Relaxed point defects in Mn11Pd21 (P4/mmm)

Each is one defect in a periodic cell, named by the atoms that it adds and removes. Nearby atoms may have rearranged, and its site needn't be the most stable one. Unless it was free, the lattice is the bulk crystal's, which may come from another functional.

One Pd vacancy (Mn22Pd41, net moment 41.7 μB), relaxed in r2SCAN:
63
Lattice="0 -7.9745 7.4698 -7.9745 0 7.4698 -15.9489 -15.9489 14.9395" pbc="T T T"
Mn 0 0 0
Mn 0 -3.987 3.735
Mn -3.987 0 3.735
Pd -1.972 -3.987 5.54
Pd -3.987 -1.972 5.54
Mn -7.974 -7.974 7.47
Mn -5.923 -5.923 7.47
Mn -2.051 -5.923 7.47
Pd -3.987 -3.987 7.47
Mn -5.923 -2.051 7.47
Pd -5.985 -7.977 9.318
Pd -1.99 -7.977 9.318
Pd -7.977 -5.985 9.318
Pd -7.977 -1.99 9.318
Pd -3.987 -9.971 9.354
Pd -9.971 -3.987 9.354
Pd -11.962 -11.962 11.223
Mn -7.974 -11.962 11.205
Mn -9.951 -9.951 11.212
Mn -5.998 -9.951 11.198
Mn -11.962 -7.974 11.205
Pd -7.974 -7.974 11.205
Mn -9.951 -5.998 11.198
Mn -5.998 -5.998 11.212
Pd -6.002 -11.962 13.01
Pd -11.962 -6.002 13.01
Pd -7.977 -13.959 13.092
Pd -9.971 -11.962 13.055
Pd -11.962 -9.971 13.055
Pd -7.977 -9.964 13.092
Pd -13.959 -7.977 13.092
Pd -9.964 -7.977 13.092
Pd -11.962 -15.945 14.94
Mn -13.903 -13.903 14.94
Mn -10.02 -13.903 14.94
Pd -15.945 -11.962 14.94
Pd -7.978 -11.962 14.94
Mn -13.903 -10.02 14.94
Mn -10.02 -10.02 14.94
Pd -11.962 -7.978 14.94
Pd -13.959 -15.947 16.787
Pd -9.964 -15.947 16.787
Pd -15.947 -13.959 16.787
Pd -11.962 -13.952 16.824
Pd -13.952 -11.962 16.824
Pd -15.947 -9.964 16.787
Pd -11.962 -17.921 16.869
Pd -17.921 -11.962 16.869
Mn -17.926 -17.926 18.667
Mn -13.972 -17.926 18.681
Pd -15.949 -15.949 18.674
Mn -17.926 -13.972 18.681
Mn -13.972 -13.972 18.667
Pd -11.962 -11.962 18.656
Pd -13.952 -19.936 20.525
Pd -19.936 -13.952 20.525
Pd -15.947 -21.934 20.561
Pd -15.947 -17.939 20.561
Pd -21.934 -15.947 20.561
Pd -17.939 -15.947 20.561
Mn -18 -18 22.409
Pd -19.936 -21.951 24.339
Pd -21.951 -19.936 24.339

One Mn vacancy (Mn21Pd42, net moment 47.9 μB), relaxed in r2SCAN:
63
Lattice="0 -7.9745 7.4698 -7.9745 0 7.4698 -15.9489 -15.9489 14.9395" pbc="T T T"
Pd -3.987 -3.987 3.735
Mn 0 -3.987 3.735
Mn -3.987 0 3.735
Pd -1.97 -3.996 5.55
Pd -3.996 -1.97 5.55
Mn -7.974 -7.974 7.47
Pd -3.951 -7.974 7.47
Mn -2.007 -5.968 7.47
Mn -5.917 -5.917 7.47
Pd -7.974 -3.951 7.47
Pd -3.987 -3.987 7.47
Mn -5.968 -2.007 7.47
Pd -5.98 -7.974 9.296
Pd -7.974 -5.98 9.296
Pd -3.979 -9.944 9.389
Pd -9.944 -3.979 9.389
Pd -11.962 -11.962 11.205
Mn -7.974 -11.962 11.205
Mn -9.951 -9.951 11.19
Mn -5.998 -9.951 11.19
Mn -11.962 -7.974 11.205
Pd -7.974 -7.974 11.176
Mn -9.951 -5.998 11.19
Mn -5.998 -5.998 11.19
Pd -9.944 -11.953 13.02
Pd -6.005 -11.953 13.02
Pd -11.953 -9.944 13.02
Pd -11.953 -6.005 13.02
Pd -7.974 -13.955 13.113
Pd -7.974 -9.943 13.063
Pd -13.955 -7.974 13.113
Pd -9.943 -7.974 13.063
Pd -6.006 -7.974 13.063
Pd -7.974 -6.006 13.063
Pd -11.998 -15.949 14.94
Mn -13.942 -13.942 14.94
Mn -10.031 -13.892 14.94
Pd -15.949 -11.998 14.94
Pd -11.962 -11.962 14.94
Mn -13.892 -10.031 14.94
Mn -9.981 -9.981 14.94
Pd -15.949 -17.917 16.816
Pd -17.917 -15.949 16.816
Pd -13.981 -15.949 16.816
Pd -9.969 -15.949 16.766
Pd -15.949 -13.981 16.816
Pd -15.949 -9.969 16.766
Pd -11.97 -17.918 16.859
Pd -11.97 -13.979 16.859
Pd -17.918 -11.97 16.859
Pd -13.979 -11.97 16.859
Mn -17.925 -17.925 18.689
Mn -13.972 -17.925 18.689
Pd -15.949 -15.949 18.703
Mn -17.925 -13.972 18.689
Mn -13.972 -13.972 18.689
Pd -13.979 -19.945 20.49
Pd -19.945 -13.979 20.49
Pd -15.949 -17.943 20.583
Pd -17.943 -15.949 20.583
Mn -18.006 -18.006 22.409
Pd -19.928 -21.954 24.329
Pd -21.954 -19.928 24.329
